Relaxed surfaces of KPb4V3O12 (P-3)

Miller indices refer to the conventional cell with roughly a = 10.2 Å, c = 7.5 Å. A slab's termination, or an adsorbate's site, needn't be the most stable one. Unless it was free, the lattice is the bulk crystal's, which may come from another functional.

A (0001) slab (2 K, 24 O, 8 Pb and 6 V atoms), relaxed in r2SCAN with the first 8 atoms held:
40
Lattice="10.114 0 0 -5.057 8.7589 0 0 0 22.7375" pbc="T T F"
O 0.86 3.005 10.863
O -2.884 6.512 10.863
O 2.025 8.001 10.863
Pb 5.057 2.92 11.178
Pb 0 5.839 11.559
O 3.032 0.758 11.875
O 7.941 2.247 11.875
O 4.197 5.754 11.875
K 0 5.839 7.749
O 0.929 3.023 8.184
O -2.904 6.443 8.184
O 1.975 8.052 8.184
V 1.862 3.414 9.486
O -1.651 4.368 9.519
O 2.099 5.145 9.519
V -3.031 5.44 9.486
O -0.448 8.005 9.519
V 1.169 8.664 9.486
O 6.312 1.616 9.595
O 3.3 2.485 9.595
O 5.559 4.659 9.595
Pb -1.257 2.224 9.718
Pb 3.76 6.559 9.718
Pb -2.503 8.736 9.718
Pb 7.56 0.023 13.02
Pb 1.297 2.2 13.02
Pb 6.314 6.535 13.02
O -0.502 4.1 13.142
O 1.757 6.274 13.142
O -1.255 7.143 13.142
O 5.505 0.754 13.219
O 2.958 3.614 13.219
O 6.708 4.391 13.219
V 3.888 0.095 13.251
V 8.088 3.319 13.251
V 3.195 5.345 13.251
O 3.082 0.707 14.553
O 7.961 2.316 14.553
O 4.128 5.736 14.553
K 5.057 2.92 14.988

A (0001) slab with OH added as an adsorbate (1 H, 2 K, 25 O, 8 Pb and 6 V atoms, net moment 1 μB), relaxed in r2SCAN with the first 20 atoms held:
42
Lattice="10.114 0 0 -5.057 8.7589 0 0 0 22.7375" pbc="T T F"
K 0 5.839 6.499
O 0.929 3.023 6.934
O -2.904 6.443 6.934
O 1.975 8.052 6.934
V 1.862 3.414 8.236
V -3.031 5.44 8.236
V 1.169 8.664 8.236
O 6.312 1.616 8.345
O 3.3 2.485 8.345
O -1.651 4.368 8.269
O 5.559 4.659 8.345
O 2.099 5.145 8.269
O -0.448 8.005 8.269
Pb -1.257 2.224 8.468
Pb 3.76 6.559 8.468
Pb -2.503 8.736 8.468
O 0.86 3.005 9.613
O -2.884 6.512 9.613
O 2.025 8.001 9.613
Pb 5.057 2.92 9.928
Pb -0.001 5.84 10.54
O 2.674 0.66 10.674
O 8.205 1.987 10.675
O 4.291 6.114 10.675
O 5.366 1.124 11.479
O 3.346 3.55 11.481
O 6.458 4.087 11.48
Pb 1.266 2.209 11.794
Pb -3.779 6.559 11.793
Pb 2.51 8.752 11.794
V 3.876 0.298 11.901
V 7.918 3.209 11.902
V 3.375 5.254 11.901
O -0.855 4.246 11.99
O 1.807 5.896 11.989
O -0.953 7.377 11.99
O 0 0.001 12.064
H 0.001 0.002 13.031
O 3.255 0.944 13.293
O 7.669 2.349 13.293
O 4.243 5.468 13.294
K 5.056 2.92 13.776

A (0001) slab (2 K, 24 O, 8 Pb and 6 V atoms), relaxed in r2SCAN with the first 20 atoms held:
40
Lattice="10.114 0 0 -5.057 8.7589 0 0 0 22.7375" pbc="T T F"
K 0 5.839 6.499
O 0.929 3.023 6.934
O -2.904 6.443 6.934
O 1.975 8.052 6.934
V 1.862 3.414 8.236
V -3.031 5.44 8.236
V 1.169 8.664 8.236
O 6.312 1.616 8.345
O 3.3 2.485 8.345
O -1.651 4.368 8.269
O 5.559 4.659 8.345
O 2.099 5.145 8.269
O -0.448 8.005 8.269
Pb -1.257 2.224 8.468
Pb 3.76 6.559 8.468
Pb -2.503 8.736 8.468
O 0.86 3.005 9.613
O -2.884 6.512 9.613
O 2.025 8.001 9.613
Pb 5.057 2.92 9.928
Pb -0.001 5.84 10.589
O 2.859 0.686 10.678
O 8.09 2.134 10.679
O 4.22 5.941 10.679
Pb 7.539 -0.001 11.766
O 5.46 0.769 11.819
Pb 1.286 2.23 11.766
O 2.991 3.646 11.82
O 6.719 4.346 11.82
Pb -3.77 6.532 11.765
V 3.85 0.135 12.017
V 8.072 3.268 12.018
O -0.521 4.081 12.046
V 3.247 5.358 12.018
O 1.782 6.268 12.045
O -1.263 7.17 12.046
O 3.159 0.835 13.339
O 7.811 2.321 13.34
O 4.196 5.606 13.34
K 5.056 2.92 13.746

A (0001) slab (2 K, 24 O, 8 Pb and 6 V atoms), relaxed in HSE06+D4 with the first 20 atoms held:
40
Lattice="10.114 0 0 -5.057 8.7589 0 0 0 22.7375" pbc="T T F"
K 0 5.839 6.499
O 0.929 3.023 6.934
O -2.904 6.443 6.934
O 1.975 8.052 6.934
V 1.862 3.414 8.236
V -3.031 5.44 8.236
V 1.169 8.664 8.236
O 6.312 1.616 8.345
O 3.3 2.485 8.345
O -1.651 4.368 8.269
O 5.559 4.659 8.345
O 2.099 5.145 8.269
O -0.448 8.005 8.269
Pb -1.257 2.224 8.468
Pb 3.76 6.559 8.468
Pb -2.503 8.736 8.468
O 0.86 3.005 9.613
O -2.884 6.512 9.613
O 2.025 8.001 9.613
Pb 5.057 2.92 9.928
Pb 0 5.839 10.597
O 2.848 0.689 10.686
O 8.094 2.122 10.686
O 4.229 5.948 10.686
Pb 7.524 0.014 11.757
O 5.447 0.777 11.793
Pb 1.307 2.236 11.757
O 3.007 3.653 11.793
O 6.718 4.328 11.793
Pb 6.34 6.509 11.757
V 3.849 0.154 12.012
V 8.056 3.256 12.012
O -0.559 4.07 12.048
V 3.266 5.349 12.012
O 1.812 6.24 12.048
O -1.253 7.208 12.048
O 3.181 0.845 13.329
O 7.791 2.333 13.329
O 4.198 5.581 13.329
K 5.057 2.92 13.781
